Relaxed structures from a DFT study of the fcc Cu(111) / 7.5 B atoms per nm² / fcc Cu(111) junction

They can include metastable forms and reference structures, such as a clean host or a free molecule. Learned potentials proposed many of the starting structures, and made any amorphous part.

The stack (B5Cu118), relaxed in r2SCAN under constraints:
123
Lattice="8.7585 0 0 -4.3793 7.5851 0 0 0 32" pbc="T T F"
Cu 2.92 0 6.5
Cu 7.299 0 6.5
Cu 0.73 1.264 6.5
Cu 5.109 1.264 6.5
Cu -1.46 2.528 6.5
Cu 2.92 2.528 6.5
Cu 0.73 3.793 6.5
Cu 5.109 3.793 6.5
Cu -1.46 5.057 6.5
Cu 2.92 5.057 6.5
Cu -3.649 6.321 6.5
Cu 0.73 6.321 6.5
Cu 1.46 0 8.564
Cu 5.839 0 8.564
Cu -0.73 1.264 8.564
Cu 3.649 1.264 8.564
Cu 1.46 2.528 8.564
Cu 5.839 2.528 8.564
Cu -0.73 3.793 8.564
Cu 3.649 3.793 8.564
Cu -2.92 5.057 8.564
Cu 1.46 5.057 8.564
Cu -0.73 6.321 8.564
Cu 3.649 6.321 8.564
Cu 2.191 1.256 10.611
Cu 6.578 1.256 10.635
Cu 0.008 2.533 10.615
Cu 4.388 2.517 10.606
Cu -2.182 3.789 10.611
Cu 2.198 3.797 10.618
Cu 0.014 5.061 10.617
Cu 4.374 5.053 10.619
Cu -2.194 6.317 10.615
Cu 2.192 6.322 10.645
Cu 0.005 7.575 10.635
Cu 4.372 7.578 10.618
Cu 2.936 2.516 12.647
Cu 5.12 3.775 12.647
Cu 0.717 1.248 12.653
Cu 5.122 1.249 12.692
Cu -1.443 2.529 12.685
Cu 0.751 3.801 12.682
Cu -1.432 5.062 12.652
Cu 2.919 5.065 12.722
Cu 0.74 6.308 12.742
Cu 5.098 6.31 12.681
Cu -1.464 7.575 12.682
Cu 2.932 7.574 12.744
Cu -2.864 5.035 14.649
Cu 3.655 1.246 14.728
Cu 1.451 2.468 14.653
Cu 5.852 2.513 14.731
Cu -0.711 3.813 14.724
Cu 3.66 3.771 14.701
Cu -2.946 7.576 14.724
Cu 5.839 0 14.8
Cu -0.736 1.298 14.795
Cu -0.755 6.347 14.788
Cu 1.451 5.027 14.886
Cu 3.68 6.31 14.885
B 2.305 3.158 16.376
B 4.861 4.643 16.361
B 3.151 4.647 16.581
Cu 2.177 1.182 16.817
Cu 4.346 2.579 16.817
Cu -2.125 3.76 16.816
Cu 4.316 0.074 16.867
Cu -0.081 0.234 16.917
Cu 6.53 1.352 16.867
Cu 0.205 2.753 16.858
Cu -0.175 5.24 16.906
Cu -2.496 6.251 16.858
Cu 2.108 6.459 16.924
B 1.624 4.373 17.351
B 4.159 5.82 17.369
Cu 2.826 0.108 18.935
Cu 5.007 1.426 18.929
Cu -1.519 2.657 18.935
Cu 2.785 2.665 18.858
Cu 5.045 3.974 18.862
Cu 7.192 0.165 19
Cu 0.651 1.413 19.002
Cu -1.558 5.192 19
Cu 2.824 5.206 18.996
Cu 0.626 6.488 18.997
Cu 0.602 3.965 19.061
Cu -3.743 6.513 19.069
Cu 5.739 0.164 21.034
Cu -0.818 1.419 21.038
Cu 3.553 1.421 20.996
Cu 1.381 2.684 21.041
Cu 5.745 2.686 20.994
Cu 3.565 3.929 20.991
Cu 5.739 5.198 21.043
Cu -0.829 6.471 21.039
Cu 1.384 0.164 21.059
Cu -0.838 3.935 21.058
Cu 1.367 5.218 21.065
Cu 3.548 6.476 21.066
Cu -0.085 0.151 23.093
Cu 4.294 0.151 23.093
Cu 2.104 1.415 23.093
Cu 6.483 1.415 23.093
Cu -0.085 2.679 23.093
Cu 4.294 2.679 23.093
Cu -2.275 3.944 23.093
Cu 2.104 3.944 23.093
Cu -0.085 5.208 23.093
Cu 4.294 5.208 23.093
Cu -2.275 6.472 23.093
Cu 2.104 6.472 23.093
Cu 2.834 0.151 25.157
Cu 7.213 0.151 25.157
Cu 0.644 1.415 25.157
Cu 5.024 1.415 25.157
Cu -1.545 2.679 25.157
Cu 2.834 2.679 25.157
Cu 0.644 3.944 25.157
Cu 5.024 3.944 25.157
Cu -1.545 5.208 25.157
Cu 2.834 5.208 25.157
Cu -3.735 6.472 25.157
Cu 0.644 6.472 25.157

The stack (B5Cu118), relaxed in r2SCAN under constraints:
123
Lattice="8.7585 0 0 -4.3793 7.5851 0 0 0 32" pbc="T T F"
Cu 2.92 0 6.5
Cu 7.299 0 6.5
Cu 0.73 1.264 6.5
Cu 5.109 1.264 6.5
Cu -1.46 2.528 6.5
Cu 2.92 2.528 6.5
Cu 0.73 3.793 6.5
Cu 5.109 3.793 6.5
Cu -1.46 5.057 6.5
Cu 2.92 5.057 6.5
Cu -3.649 6.321 6.5
Cu 0.73 6.321 6.5
Cu 1.46 0 8.564
Cu 5.839 0 8.564
Cu -0.73 1.264 8.564
Cu 3.649 1.264 8.564
Cu 1.46 2.528 8.564
Cu 5.839 2.528 8.564
Cu -0.73 3.793 8.564
Cu 3.649 3.793 8.564
Cu -2.92 5.057 8.564
Cu 1.46 5.057 8.564
Cu -0.73 6.321 8.564
Cu 3.649 6.321 8.564
Cu 0.007 0.019 10.642
Cu 4.405 0.003 10.593
Cu 2.178 1.277 10.64
Cu 6.573 1.276 10.625
Cu 4.372 2.52 10.623
Cu -2.187 3.79 10.617
Cu 2.186 3.796 10.629
Cu 4.374 5.043 10.597
Cu 0.011 5.056 10.614
Cu -2.183 6.319 10.573
Cu 2.208 6.326 10.62
Cu 0.016 2.51 10.68
Cu -1.448 5.051 12.639
Cu 5.096 6.267 12.605
Cu -1.396 7.58 12.591
Cu 7.27 0.035 12.686
Cu 5.093 1.276 12.698
Cu -1.457 2.536 12.709
Cu 2.918 2.574 12.706
Cu 0.731 3.804 12.709
Cu 5.105 3.783 12.675
Cu 2.932 5.081 12.692
Cu 0.758 6.328 12.669
Cu 0.782 1.193 12.935
B -2.673 7.17 14.135
Cu -0.771 3.848 14.748
Cu 5.82 5.077 14.731
Cu 1.51 5.17 14.75
Cu -0.707 6.327 14.706
Cu 3.702 6.465 14.75
Cu 5.776 0.059 14.79
Cu 3.504 1.282 14.773
Cu 5.717 2.55 14.755
Cu 3.642 3.891 14.8
Cu 7.866 1.389 14.858
Cu 1.43 2.732 14.851
B 1.002 0.752 15.142
B -2.264 7.195 15.825
B -1.805 5.672 16.508
Cu 6.524 3.713 16.799
Cu 0.106 5.041 16.803
Cu 8.692 0.088 16.921
Cu 6.451 1.266 16.901
Cu 2.13 1.392 16.948
Cu -0.045 2.583 16.908
Cu 4.326 2.559 16.865
Cu 2.245 3.888 16.903
Cu 4.457 5.146 16.902
Cu 2.202 6.38 16.852
Cu -0.13 7.563 16.883
B -2.513 6.84 17.511
Cu -1.569 5.25 18.718
Cu 7.223 2.638 18.946
Cu 0.662 3.896 18.947
Cu 7.207 0.112 18.979
Cu 0.646 1.387 19.015
Cu 5.029 1.352 18.956
Cu 2.858 2.656 18.986
Cu 5.043 3.861 18.965
Cu 2.865 5.165 18.962
Cu 0.69 6.407 18.95
Cu 4.975 6.448 19.046
Cu 2.862 0.164 19.059
Cu 5.753 0.109 21.031
Cu 7.949 1.381 21.037
Cu 1.389 2.647 21.041
Cu 5.774 2.639 21.029
Cu -0.815 3.927 20.974
Cu 3.587 3.919 21.034
Cu -2.975 5.165 21.009
Cu 1.385 5.163 21.025
Cu -0.802 6.418 21.014
Cu 1.384 0.117 21.08
Cu 3.589 1.396 21.059
Cu 3.56 6.437 21.057
Cu -0.067 0.116 23.089
Cu 4.312 0.116 23.089
Cu 2.123 1.38 23.089
Cu 6.502 1.38 23.089
Cu -0.067 2.645 23.089
Cu 4.312 2.645 23.089
Cu -2.257 3.909 23.089
Cu 2.123 3.909 23.089
Cu -0.067 5.173 23.089
Cu 4.312 5.173 23.089
Cu -2.257 6.437 23.089
Cu 2.123 6.437 23.089
Cu 2.853 0.116 25.154
Cu 7.232 0.116 25.154
Cu 0.663 1.38 25.154
Cu 5.042 1.38 25.154
Cu -1.527 2.645 25.154
Cu 2.853 2.645 25.154
Cu 0.663 3.909 25.154
Cu 5.042 3.909 25.154
Cu -1.527 5.173 25.154
Cu 2.853 5.173 25.154
Cu -3.716 6.437 25.154
Cu 0.663 6.437 25.154

The stack (B5Cu118), relaxed in r2SCAN under constraints:
123
Lattice="8.7585 0 0 -4.3793 7.5851 0 0 0 32" pbc="T T F"
Cu 2.92 0 6.5
Cu 7.299 0 6.5
Cu 0.73 1.264 6.5
Cu 5.109 1.264 6.5
Cu -1.46 2.528 6.5
Cu 2.92 2.528 6.5
Cu 0.73 3.793 6.5
Cu 5.109 3.793 6.5
Cu -1.46 5.057 6.5
Cu 2.92 5.057 6.5
Cu -3.649 6.321 6.5
Cu 0.73 6.321 6.5
Cu 1.46 0 8.564
Cu 5.839 0 8.564
Cu -0.73 1.264 8.564
Cu 3.649 1.264 8.564
Cu 1.46 2.528 8.564
Cu 5.839 2.528 8.564
Cu -0.73 3.793 8.564
Cu 3.649 3.793 8.564
Cu -2.92 5.057 8.564
Cu 1.46 5.057 8.564
Cu -0.73 6.321 8.564
Cu 3.649 6.321 8.564
Cu 0.007 0.019 10.643
Cu 4.405 0.002 10.593
Cu 2.178 1.276 10.64
Cu 6.573 1.276 10.625
Cu 4.372 2.519 10.623
Cu -2.187 3.79 10.617
Cu 2.186 3.796 10.629
Cu 4.374 5.042 10.597
Cu 0.011 5.056 10.614
Cu -2.183 6.319 10.573
Cu 2.208 6.325 10.62
Cu 0.016 2.51 10.68
Cu -1.448 5.049 12.639
Cu 5.096 6.266 12.605
Cu -1.396 7.578 12.591
Cu 7.27 0.034 12.686
Cu 5.093 1.275 12.698
Cu -1.458 2.535 12.709
Cu 2.918 2.572 12.707
Cu 0.731 3.803 12.709
Cu 5.105 3.782 12.675
Cu 2.932 5.08 12.692
Cu 0.758 6.327 12.669
Cu 0.782 1.192 12.935
B -2.672 7.17 14.134
Cu -0.771 3.846 14.748
Cu 5.82 5.076 14.732
Cu 1.509 5.168 14.75
Cu -0.707 6.326 14.706
Cu 3.701 6.463 14.75
Cu 5.776 0.057 14.791
Cu 3.502 1.279 14.773
Cu 5.716 2.548 14.755
Cu 3.642 3.889 14.801
Cu 7.865 1.387 14.858
Cu 1.429 2.731 14.851
B 1.002 0.751 15.142
B -2.273 7.188 15.825
B -1.804 5.668 16.509
Cu 6.524 3.71 16.799
Cu 0.106 5.038 16.803
Cu 8.693 0.085 16.92
Cu 6.451 1.263 16.901
Cu 2.13 1.389 16.948
Cu -0.045 2.58 16.908
Cu 4.326 2.555 16.865
Cu 2.245 3.885 16.903
Cu 4.457 5.143 16.903
Cu 2.202 6.377 16.852
Cu -0.131 7.559 16.884
B -2.512 6.837 17.512
Cu -1.568 5.246 18.719
Cu 7.224 2.634 18.946
Cu 0.662 3.892 18.947
Cu 7.207 0.108 18.979
Cu 5.029 1.348 18.956
Cu 0.646 1.384 19.015
Cu 2.859 2.652 18.986
Cu 5.044 3.858 18.965
Cu 2.866 5.161 18.962
Cu 0.69 6.403 18.951
Cu 4.976 6.444 19.047
Cu 2.862 0.161 19.06
Cu 5.754 0.105 21.031
Cu 7.949 1.377 21.038
Cu 1.389 2.643 21.041
Cu 5.775 2.635 21.029
Cu -0.814 3.922 20.974
Cu 3.587 3.915 21.035
Cu -2.974 5.16 21.01
Cu 1.386 5.158 21.025
Cu -0.801 6.414 21.014
Cu 1.385 0.113 21.08
Cu 3.59 1.392 21.06
Cu 3.56 6.432 21.057
Cu 4.313 0.111 23.09
Cu 8.692 0.111 23.09
Cu 2.123 1.376 23.09
Cu 6.503 1.376 23.09
Cu -0.066 2.64 23.09
Cu 4.313 2.64 23.09
Cu 2.123 3.904 23.09
Cu 6.503 3.904 23.09
Cu -0.066 5.168 23.09
Cu 4.313 5.168 23.09
Cu -2.256 6.432 23.09
Cu 2.123 6.432 23.09
Cu 2.853 0.111 25.154
Cu 7.232 0.111 25.154
Cu 0.664 1.376 25.154
Cu 5.043 1.376 25.154
Cu 2.853 2.64 25.154
Cu 7.232 2.64 25.154
Cu 0.664 3.904 25.154
Cu 5.043 3.904 25.154
Cu -1.526 5.168 25.154
Cu 2.853 5.168 25.154
Cu 0.664 6.432 25.154
Cu 5.043 6.432 25.154

The stack (B5Cu118), relaxed in r2SCAN under constraints:
123
Lattice="8.7585 0 0 -4.3793 7.5851 0 0 0 32" pbc="T T F"
Cu 2.92 0 6.5
Cu 7.299 0 6.5
Cu 0.73 1.264 6.5
Cu 5.109 1.264 6.5
Cu -1.46 2.528 6.5
Cu 2.92 2.528 6.5
Cu 0.73 3.793 6.5
Cu 5.109 3.793 6.5
Cu -1.46 5.057 6.5
Cu 2.92 5.057 6.5
Cu -3.649 6.321 6.5
Cu 0.73 6.321 6.5
Cu 1.46 0 8.564
Cu 5.839 0 8.564
Cu -0.73 1.264 8.564
Cu 3.649 1.264 8.564
Cu 1.46 2.528 8.564
Cu 5.839 2.528 8.564
Cu -0.73 3.793 8.564
Cu 3.649 3.793 8.564
Cu -2.92 5.057 8.564
Cu 1.46 5.057 8.564
Cu -0.73 6.321 8.564
Cu 3.649 6.321 8.564
Cu 0.013 0 10.619
Cu 4.396 0.005 10.593
Cu 2.18 1.278 10.597
Cu 6.584 1.278 10.625
Cu 4.383 2.533 10.62
Cu 2.185 3.798 10.615
Cu 4.403 5.049 10.598
Cu -2.174 6.314 10.614
Cu 2.197 6.333 10.595
Cu 0.011 2.535 10.66
Cu -2.18 3.8 10.662
Cu 0.001 5.046 10.666
Cu 2.93 0.045 12.589
Cu 2.965 5.081 12.595
Cu 7.319 0.019 12.664
Cu 0.74 1.225 12.721
Cu 5.132 1.281 12.662
Cu -1.441 2.543 12.729
Cu 2.914 2.53 12.654
Cu 5.087 3.773 12.721
Cu -3.632 6.308 12.656
Cu 0.741 6.322 12.669
Cu 0.779 3.781 12.79
Cu -1.478 5.088 12.789
B 1.956 5.498 14.311
B -0.589 6.956 14.297
Cu 3.65 1.365 14.743
Cu 1.462 7.58 14.741
Cu 8.012 1.2 14.791
Cu 1.391 2.31 14.833
Cu 5.803 2.475 14.791
Cu -0.771 3.708 14.839
Cu 3.369 3.876 14.793
Cu 5.7 4.88 14.835
Cu 3.752 6.365 14.752
Cu -2.695 7.376 14.794
B 0.408 5.751 15.038
B 1.274 4.283 15.29
B -1.294 5.772 15.298
Cu 2.13 6.139 16.765
Cu -0.116 7.434 16.767
Cu 2.121 1.111 16.93
Cu 6.495 1.125 16.865
Cu -0.078 2.378 16.934
Cu 4.321 2.408 16.868
Cu 6.488 3.641 16.933
Cu 4.292 4.915 16.931
Cu 4.315 7.472 16.874
Cu 2.135 3.583 17.003
Cu -0.077 4.911 16.952
Cu -2.332 6.164 17.006
Cu 3.584 1.113 18.936
Cu 3.565 6.181 18.935
Cu 1.375 7.422 18.888
Cu 7.942 1.119 18.97
Cu 1.379 2.37 19.02
Cu 5.768 2.373 18.97
Cu -0.805 3.65 18.998
Cu 3.591 3.635 18.998
Cu 1.398 4.918 18.972
Cu 5.755 4.9 19.021
Cu -0.807 6.19 18.975
Cu -3.013 7.448 18.999
Cu 5.031 1.107 21.015
Cu 2.845 2.374 21.041
Cu 7.217 2.381 21.042
Cu 0.652 3.656 21.048
Cu 2.842 4.914 21.034
Cu 0.652 6.181 21.027
Cu 5.018 6.176 21.041
Cu -1.54 7.444 21.036
Cu 2.827 7.435 21.015
Cu 0.639 1.118 21.052
Cu 5.033 3.637 21.052
Cu -1.535 4.918 21.05
Cu 2.106 1.121 23.094
Cu 6.485 1.121 23.094
Cu -0.083 2.385 23.094
Cu 4.296 2.385 23.094
Cu 2.106 3.649 23.094
Cu 6.485 3.649 23.094
Cu -0.083 4.914 23.094
Cu 4.296 4.914 23.094
Cu -2.273 6.178 23.094
Cu 2.106 6.178 23.094
Cu -0.083 7.442 23.094
Cu 4.296 7.442 23.094
Cu 3.566 1.121 25.159
Cu 7.945 1.121 25.159
Cu 1.376 2.385 25.159
Cu 5.756 2.385 25.159
Cu -0.813 3.649 25.159
Cu 3.566 3.649 25.159
Cu 1.376 4.914 25.159
Cu 5.756 4.914 25.159
Cu -0.813 6.178 25.159
Cu 3.566 6.178 25.159
Cu -3.003 7.442 25.159
Cu 1.376 7.442 25.159

The stack (B5Cu118), relaxed in r2SCAN under constraints:
123
Lattice="8.7585 0 0 -4.3793 7.5851 0 0 0 32" pbc="T T F"
Cu 2.92 0 6.5
Cu 7.299 0 6.5
Cu 0.73 1.264 6.5
Cu 5.109 1.264 6.5
Cu -1.46 2.528 6.5
Cu 2.92 2.528 6.5
Cu 0.73 3.793 6.5
Cu 5.109 3.793 6.5
Cu -1.46 5.057 6.5
Cu 2.92 5.057 6.5
Cu -3.649 6.321 6.5
Cu 0.73 6.321 6.5
Cu 1.46 0 8.564
Cu 5.839 0 8.564
Cu -0.73 1.264 8.564
Cu 3.649 1.264 8.564
Cu 1.46 2.528 8.564
Cu 5.839 2.528 8.564
Cu -0.73 3.793 8.564
Cu 3.649 3.793 8.564
Cu -2.92 5.057 8.564
Cu 1.46 5.057 8.564
Cu -0.73 6.321 8.564
Cu 3.649 6.321 8.564
Cu 0.004 0.001 10.624
Cu 4.385 0.006 10.609
Cu 2.179 1.264 10.617
Cu 6.572 1.268 10.632
Cu -0.011 2.523 10.644
Cu 4.38 2.531 10.622
Cu 2.18 3.791 10.606
Cu 6.572 3.78 10.644
Cu 4.385 5.047 10.618
Cu 0 5.054 10.617
Cu -2.185 6.31 10.606
Cu 2.194 6.328 10.61
Cu 2.917 5.044 12.639
Cu -1.466 7.574 12.638
Cu 7.315 0.007 12.688
Cu 0.724 1.27 12.722
Cu 5.111 1.278 12.684
Cu 2.905 2.537 12.659
Cu 0.722 3.793 12.689
Cu 5.123 3.787 12.722
Cu -1.452 5.047 12.689
Cu -3.63 6.309 12.662
Cu 0.734 6.324 12.661
Cu 7.292 2.51 12.769
Cu 1.447 0.006 14.727
Cu 5.836 0.002 14.71
Cu 3.583 1.253 14.652
Cu 3.656 3.786 14.727
Cu 1.457 5.054 14.727
Cu -0.736 6.317 14.726
Cu 3.669 6.259 14.658
Cu 1.471 2.562 14.784
Cu -0.729 3.799 14.794
Cu -2.903 5.084 14.789
Cu 8.043 1.231 14.892
Cu 5.798 2.525 14.889
B 4.615 0.86 16.365
B 2.804 6.956 16.372
B 6.316 0.838 16.631
Cu 2.924 4.984 16.826
Cu 0.759 6.383 16.82
Cu -1.531 7.557 16.821
Cu 0.9 1.458 16.903
Cu 3.212 2.467 16.86
Cu -1.388 2.669 16.918
Cu 0.784 3.876 16.865
Cu 5.181 4.04 16.911
Cu -1.426 5.15 16.864
Cu 4.903 6.552 16.862
B 7.868 0.586 17.349
B 5.316 2.048 17.364
Cu 4.428 0.191 18.865
Cu 2.259 3.915 18.941
Cu 0.082 5.222 18.93
Cu -2.135 6.453 18.939
Cu 2.311 6.465 18.866
Cu 2.272 1.417 19.001
Cu 6.641 1.406 18.991
Cu 0.083 2.698 18.998
Cu -2.104 3.958 18.999
Cu 4.451 5.216 19.003
Cu 0.122 0.176 19.063
Cu 4.449 2.733 19.066
Cu 3.002 0.148 21.016
Cu 7.372 0.143 21.033
Cu 5.181 1.408 21.034
Cu 0.805 3.96 21.034
Cu -1.37 5.216 21.033
Cu 2.989 5.212 21.017
Cu 0.817 6.491 20.973
Cu 0.815 1.433 21.075
Cu -1.381 2.684 21.055
Cu 2.988 2.69 21.057
Cu 5.195 3.961 21.076
Cu -3.558 6.472 21.055
Cu 1.545 0.156 23.095
Cu 5.924 0.156 23.095
Cu -0.645 1.42 23.095
Cu 3.734 1.42 23.095
Cu 1.545 2.684 23.095
Cu 5.924 2.684 23.095
Cu -0.645 3.948 23.095
Cu 3.734 3.948 23.095
Cu -2.835 5.213 23.095
Cu 1.545 5.213 23.095
Cu -0.645 6.477 23.095
Cu 3.734 6.477 23.095
Cu 0.085 0.156 25.159
Cu 4.464 0.156 25.159
Cu 2.274 1.42 25.159
Cu 6.654 1.42 25.159
Cu 0.085 2.684 25.159
Cu 4.464 2.684 25.159
Cu -2.105 3.948 25.159
Cu 2.274 3.948 25.159
Cu 0.085 5.213 25.159
Cu 4.464 5.213 25.159
Cu -2.105 6.477 25.159
Cu 2.274 6.477 25.159

The stack (B5Cu118), relaxed in r2SCAN under constraints:
123
Lattice="8.7585 0 0 -4.3793 7.5851 0 0 0 32" pbc="T T F"
Cu 2.92 0 6.5
Cu 7.299 0 6.5
Cu 0.73 1.264 6.5
Cu 5.109 1.264 6.5
Cu -1.46 2.528 6.5
Cu 2.92 2.528 6.5
Cu 0.73 3.793 6.5
Cu 5.109 3.793 6.5
Cu -1.46 5.057 6.5
Cu 2.92 5.057 6.5
Cu -3.649 6.321 6.5
Cu 0.73 6.321 6.5
Cu 1.46 0 8.564
Cu 5.839 0 8.564
Cu -0.73 1.264 8.564
Cu 3.649 1.264 8.564
Cu 1.46 2.528 8.564
Cu 5.839 2.528 8.564
Cu -0.73 3.793 8.564
Cu 3.649 3.793 8.564
Cu -2.92 5.057 8.564
Cu 1.46 5.057 8.564
Cu -0.73 6.321 8.564
Cu 3.649 6.321 8.564
Cu 2.2 1.267 10.606
Cu 6.576 1.264 10.619
Cu 0.003 2.537 10.606
Cu 4.387 2.527 10.628
Cu -2.194 3.803 10.614
Cu 2.195 3.794 10.643
Cu -0.001 5.059 10.629
Cu 4.375 5.056 10.633
Cu -2.189 6.324 10.618
Cu 2.195 6.314 10.632
Cu -4.377 7.583 10.613
Cu 0.017 7.583 10.614
Cu 0.748 1.282 12.64
Cu 2.957 0.009 12.653
Cu 5.133 1.255 12.693
Cu 2.936 2.519 12.696
Cu -1.46 2.559 12.653
Cu 0.727 3.795 12.696
Cu 5.11 3.788 12.701
Cu -1.467 5.066 12.692
Cu 2.932 5.063 12.738
Cu -3.647 6.322 12.68
Cu 0.739 6.312 12.701
Cu 2.931 7.58 12.681
Cu 1.522 0.026 14.644
Cu -0.732 1.331 14.645
Cu 1.466 2.528 14.746
Cu 3.705 1.262 14.789
Cu 5.832 2.525 14.755
Cu -0.752 3.835 14.788
Cu 3.632 3.771 14.776
Cu 1.458 5.025 14.776
Cu 5.79 5.057 14.772
Cu -0.722 6.31 14.75
Cu 3.685 6.377 14.831
Cu 1.491 7.535 14.776
B 7.32 0.484 16.36
B -3.236 6.579 16.361
Cu 0.647 1.115 16.756
Cu 7.243 2.494 16.835
Cu -1.457 7.518 16.829
Cu 5.229 0.962 16.928
Cu 2.824 2.353 16.866
Cu 4.968 3.456 16.907
Cu 0.632 3.616 16.867
Cu 2.814 4.863 16.888
Cu -1.776 5.009 16.926
Cu 0.515 6.027 16.899
B 3.997 6.917 17.193
B 4.858 5.423 17.391
B 2.275 6.908 17.381
Cu 7.849 0.979 18.855
Cu 1.309 2.255 18.94
Cu -3.067 7.28 18.853
Cu 3.506 1.025 18.965
Cu 5.71 2.25 19.021
Cu -0.855 3.544 18.966
Cu 3.499 3.513 19.001
Cu 1.301 4.781 18.999
Cu 3.49 6.035 19.043
Cu -0.894 6.064 19.018
Cu 5.713 4.721 19.1
Cu 1.245 7.301 19.098
Cu 0.566 0.977 20.99
Cu 7.158 2.247 21.031
Cu 2.751 2.254 21.05
Cu -1.631 7.32 21.029
Cu 4.937 0.998 21.079
Cu 0.58 3.508 21.051
Cu 4.944 3.504 21.095
Cu -1.6 4.776 21.081
Cu 2.761 4.779 21.071
Cu 0.566 6.033 21.094
Cu 4.962 6.055 21.064
Cu 2.765 7.323 21.065
Cu 2.023 0.989 23.116
Cu 6.403 0.989 23.116
Cu -0.166 2.253 23.116
Cu 4.213 2.253 23.116
Cu 2.023 3.517 23.116
Cu 6.403 3.517 23.116
Cu -0.166 4.781 23.116
Cu 4.213 4.781 23.116
Cu -2.356 6.045 23.116
Cu 2.023 6.045 23.116
Cu -0.166 7.31 23.116
Cu 4.213 7.31 23.116
Cu 3.483 0.989 25.18
Cu 7.862 0.989 25.18
Cu 1.293 2.253 25.18
Cu 5.673 2.253 25.18
Cu -0.896 3.517 25.18
Cu 3.483 3.517 25.18
Cu 1.293 4.781 25.18
Cu 5.673 4.781 25.18
Cu -0.896 6.045 25.18
Cu 3.483 6.045 25.18
Cu -3.086 7.31 25.18
Cu 1.293 7.31 25.18

The stack (B5Cu118), relaxed in r2SCAN under constraints:
123
Lattice="8.7585 0 0 -4.3793 7.5851 0 0 0 32" pbc="T T F"
Cu 2.92 0 6.5
Cu 7.299 0 6.5
Cu 0.73 1.264 6.5
Cu 5.109 1.264 6.5
Cu -1.46 2.528 6.5
Cu 2.92 2.528 6.5
Cu 0.73 3.793 6.5
Cu 5.109 3.793 6.5
Cu -1.46 5.057 6.5
Cu 2.92 5.057 6.5
Cu -3.649 6.321 6.5
Cu 0.73 6.321 6.5
Cu 1.46 0 8.564
Cu 5.839 0 8.564
Cu -0.73 1.264 8.564
Cu 3.649 1.264 8.564
Cu 1.46 2.528 8.564
Cu 5.839 2.528 8.564
Cu -0.73 3.793 8.564
Cu 3.649 3.793 8.564
Cu -2.92 5.057 8.564
Cu 1.46 5.057 8.564
Cu -0.73 6.321 8.564
Cu 3.649 6.321 8.564
Cu 0.035 0.006 10.597
Cu 2.206 1.258 10.625
Cu 6.583 1.279 10.587
Cu 0.012 2.523 10.63
Cu 4.375 2.557 10.595
Cu 2.187 3.79 10.634
Cu 6.565 3.795 10.629
Cu 4.372 5.065 10.627
Cu -2.184 6.311 10.633
Cu 2.19 6.321 10.617
Cu 0.007 7.579 10.614
Cu 0.008 5.062 10.663
Cu 7.364 0.025 12.586
Cu 5.11 1.326 12.581
Cu 0.786 1.262 12.724
Cu -1.454 2.528 12.68
Cu 2.913 2.524 12.687
Cu 0.711 3.772 12.708
Cu 5.087 3.834 12.72
Cu -1.462 5.025 12.706
Cu 2.869 5.055 12.706
Cu -3.639 6.308 12.69
Cu -1.43 7.537 12.7
Cu 0.766 6.375 12.76
B 4.388 0.477 14.284
B 2.603 6.574 14.299
Cu 6.482 1.113 14.691
Cu -0.101 2.352 14.8
Cu 4.322 2.491 14.764
Cu 2.045 3.453 14.837
Cu 6.467 3.617 14.799
Cu -0.112 4.866 14.823
Cu -2.406 6.027 14.843
Cu 4.38 7.515 14.772
Cu 2.306 0.957 14.861
Cu 4.059 5.003 14.863
B 1.072 6.914 15.118
B 1.927 5.417 15.32
B -0.648 6.919 15.332
Cu 4.916 0.979 16.781
Cu 2.761 7.282 16.78
Cu 0.577 1.028 16.9
Cu 7.136 2.256 16.867
Cu 0.569 3.518 16.934
Cu 4.97 3.546 16.896
Cu -1.628 4.783 16.935
Cu 2.776 2.253 16.953
Cu 2.778 4.723 17.036
Cu 0.561 6.039 16.976
Cu 4.933 6.068 16.955
Cu -1.687 7.303 17.04
Cu 6.394 0.978 18.913
Cu 2.012 1.002 19.026
Cu -0.177 2.258 18.985
Cu 4.228 2.252 18.966
Cu 2.015 3.507 19.043
Cu 6.407 3.513 18.985
Cu -0.17 4.781 19.014
Cu 4.227 4.78 19.026
Cu -2.365 6.036 19.044
Cu 2.032 6.057 19.004
Cu -0.163 7.324 19.005
Cu 4.2 7.324 18.966
Cu 7.132 2.25 21.043
Cu 0.565 0.994 21.064
Cu 4.956 0.996 21.051
Cu 2.77 2.257 21.076
Cu 0.562 3.515 21.079
Cu 4.951 3.52 21.065
Cu -1.624 4.779 21.078
Cu 2.757 4.791 21.077
Cu 0.568 6.05 21.067
Cu 4.94 6.061 21.076
Cu -1.615 7.317 21.076
Cu 2.756 7.322 21.05
Cu 3.493 0.996 23.123
Cu 7.872 0.996 23.123
Cu 1.303 2.261 23.123
Cu 5.682 2.261 23.123
Cu -0.886 3.525 23.123
Cu 3.493 3.525 23.123
Cu 1.303 4.789 23.123
Cu 5.682 4.789 23.123
Cu -0.886 6.053 23.123
Cu 3.493 6.053 23.123
Cu -3.076 7.317 23.123
Cu 1.303 7.317 23.123
Cu 2.033 0.996 25.187
Cu 6.412 0.996 25.187
Cu -0.157 2.261 25.187
Cu 4.223 2.261 25.187
Cu 2.033 3.525 25.187
Cu 6.412 3.525 25.187
Cu -0.157 4.789 25.187
Cu 4.223 4.789 25.187
Cu -2.346 6.053 25.187
Cu 2.033 6.053 25.187
Cu -0.157 7.317 25.187
Cu 4.223 7.317 25.187
